Relaxed surfaces of Zr2GaC (P63/mmc)

Miller indices refer to the conventional cell with roughly a = 3.3 Å, c = 14.3 Å. A slab's termination, or an adsorbate's site, needn't be the most stable one. Unless it was free, the lattice is the bulk crystal's, which may come from another functional.

A (10-10) slab with Ga2 beyond the crystal's formula (C16Ga18Zr32), relaxed in r2SCAN:
66
Lattice="6.6672 0 0 0 14.1583 0 0 0 27.5102" pbc="T T F"
Ga 1.663 3.54 8.45
Zr 0.029 1.237 8.588
Zr 3.306 1.242 8.591
Zr 0.029 5.842 8.588
Zr 3.306 5.837 8.591
Ga 1.465 10.619 9.224
Ga 5.19 10.619 9.227
C 1.674 0.037 9.347
C 1.674 7.042 9.347
C 4.994 0.061 9.362
C 4.994 7.018 9.362
Ga 3.551 3.54 10.335
Ga 6.429 3.54 10.313
Zr 0.001 8.339 10.349
Zr 3.335 8.392 10.312
Zr 3.335 12.845 10.312
Zr 0.001 12.899 10.349
Zr 1.669 1.316 11.345
Zr 1.669 5.763 11.345
Zr 4.996 1.258 11.356
Zr 4.996 5.822 11.356
Ga 1.632 10.619 11.714
Ga 5.061 10.619 11.717
C 0.009 -0.001 12.3
C 0.009 7.08 12.3
C 3.324 7.1 12.279
C 3.324 14.138 12.279
Ga 1.67 3.54 13.325
Ga 5.006 3.54 13.269
Zr 1.667 8.314 13.274
Zr 5.001 8.314 13.283
Zr 1.667 12.924 13.274
Zr 5.001 12.923 13.283
Zr 0 1.234 14.236
Zr 3.333 1.235 14.227
Zr 0 5.845 14.236
Zr 3.333 5.844 14.227
Ga 3.328 10.619 14.242
Ga 6.664 10.619 14.185
C 1.658 0.001 15.211
C 5.01 0.021 15.231
C 1.658 7.078 15.211
C 5.01 7.058 15.231
Ga 0.035 3.54 15.796
Ga 3.273 3.54 15.793
Zr 3.338 8.337 16.154
Zr 6.665 8.396 16.166
Zr 6.665 12.842 16.166
Zr 3.338 12.901 16.154
Zr 1.665 1.26 17.162
Zr 4.999 1.313 17.198
Zr 1.665 5.819 17.162
Zr 4.999 5.766 17.198
Ga 1.905 10.619 17.197
Ga 4.783 10.619 17.176
C 3.34 7.14 18.148
C 3.34 14.098 18.148
C 6.66 7.116 18.163
C 6.66 14.121 18.163
Ga 0.202 3.54 18.286
Ga 3.144 3.54 18.283
Zr 1.637 8.316 18.923
Zr 5.028 8.321 18.919
Zr 1.637 12.921 18.923
Zr 5.028 12.916 18.919
Ga 0.004 10.619 19.061

A (10-10) slab with Ga4Zr4 beyond the crystal's formula (C6Ga10Zr16), relaxed in r2SCAN:
32
Lattice="3.3336 0 0 0 14.1583 0 0 0 28.4725" pbc="T T F"
Ga 1.667 10.619 8.193
Zr 0 8.559 9.492
Zr 0 12.679 9.492
Zr 1.667 1.192 10.379
Ga 0 3.54 10.441
Zr 1.667 5.887 10.379
Ga 1.667 10.619 10.781
C 0 7.146 11.3
C 0 14.092 11.3
Zr 1.667 8.315 12.35
Zr 1.667 12.922 12.35
Ga 1.667 3.54 12.514
Zr 0 1.277 13.225
Zr 0 5.802 13.225
Ga 0 10.619 13.257
C 1.667 0 14.236
C 1.667 7.079 14.236
Ga 0 3.54 15.216
Zr 0 8.356 15.248
Zr 0 12.881 15.248
Ga 1.667 10.619 15.959
Zr 1.667 1.236 16.123
Zr 1.667 5.843 16.123
C 0 0.067 17.173
C 0 7.012 17.173
Ga 1.667 3.54 17.692
Ga 0 10.619 18.031
Zr 1.667 8.271 18.094
Zr 1.667 12.966 18.094
Zr 0 1.48 18.98
Zr 0 5.599 18.98
Ga 1.667 3.54 20.279

A (10-10) slab with Ga2 beyond the crystal's formula (C8Ga10Zr16), relaxed in r2SCAN:
34
Lattice="3.3336 0 0 0 14.1583 0 0 0 27.5102" pbc="T T F"
Ga 1.667 3.54 7.957
Zr 0 1.29 8.503
Zr 0 5.789 8.503
Ga 0 10.619 8.921
C 1.667 0.158 9.44
C 1.667 6.921 9.44
Ga 0 3.54 10.264
Zr 0 8.205 10.384
Zr 0 13.033 10.384
Ga 1.667 10.619 11.328
Zr 1.667 1.398 11.408
Zr 1.667 5.681 11.408
C 0 0.089 12.312
C 0 6.991 12.312
Zr 1.667 8.307 13.218
Zr 1.667 12.93 13.218
Ga 1.667 3.54 13.591
Ga 0 10.619 13.919
Zr 0 1.228 14.293
Zr 0 5.851 14.293
C 1.667 7.168 15.198
C 1.667 14.07 15.198
Zr 0 8.478 16.102
Zr 0 12.76 16.102
Ga 0 3.54 16.182
Zr 1.667 1.126 17.126
Zr 1.667 5.954 17.126
Ga 1.667 10.619 17.246
C 0 7.237 18.07
C 0 14.001 18.07
Ga 1.667 3.54 18.59
Zr 1.667 8.369 19.008
Zr 1.667 12.868 19.008
Ga 0 10.619 19.553

A (10-10) slab with Ga2Zr4 beyond the crystal's formula (C6Ga8Zr16), relaxed in r2SCAN:
30
Lattice="3.3336 0 0 0 14.1583 0 0 0 24.6232" pbc="T T F"
Zr 1.667 8.456 7.625
Zr 1.667 12.781 7.625
Zr 0 1.174 8.471
Zr 0 5.905 8.471
Ga 1.667 3.54 8.634
Ga 0 10.619 8.577
C 1.667 7.168 9.408
C 1.667 14.069 9.408
Zr 0 8.369 10.427
Zr 0 12.868 10.427
Ga 0 3.54 10.715
Zr 1.667 1.245 11.289
Zr 1.667 5.834 11.289
Ga 1.667 10.619 11.362
C 0 0 12.312
C 0 7.079 12.312
Ga 1.667 3.54 13.261
Zr 1.667 8.325 13.334
Zr 1.667 12.913 13.334
Ga 0 10.619 13.909
Zr 0 1.29 14.196
Zr 0 5.789 14.196
C 1.667 0.089 15.215
C 1.667 6.99 15.215
Ga 0 3.54 16.046
Ga 1.667 10.619 15.989
Zr 0 8.253 16.153
Zr 0 12.984 16.153
Zr 1.667 1.377 16.998
Zr 1.667 5.702 16.998
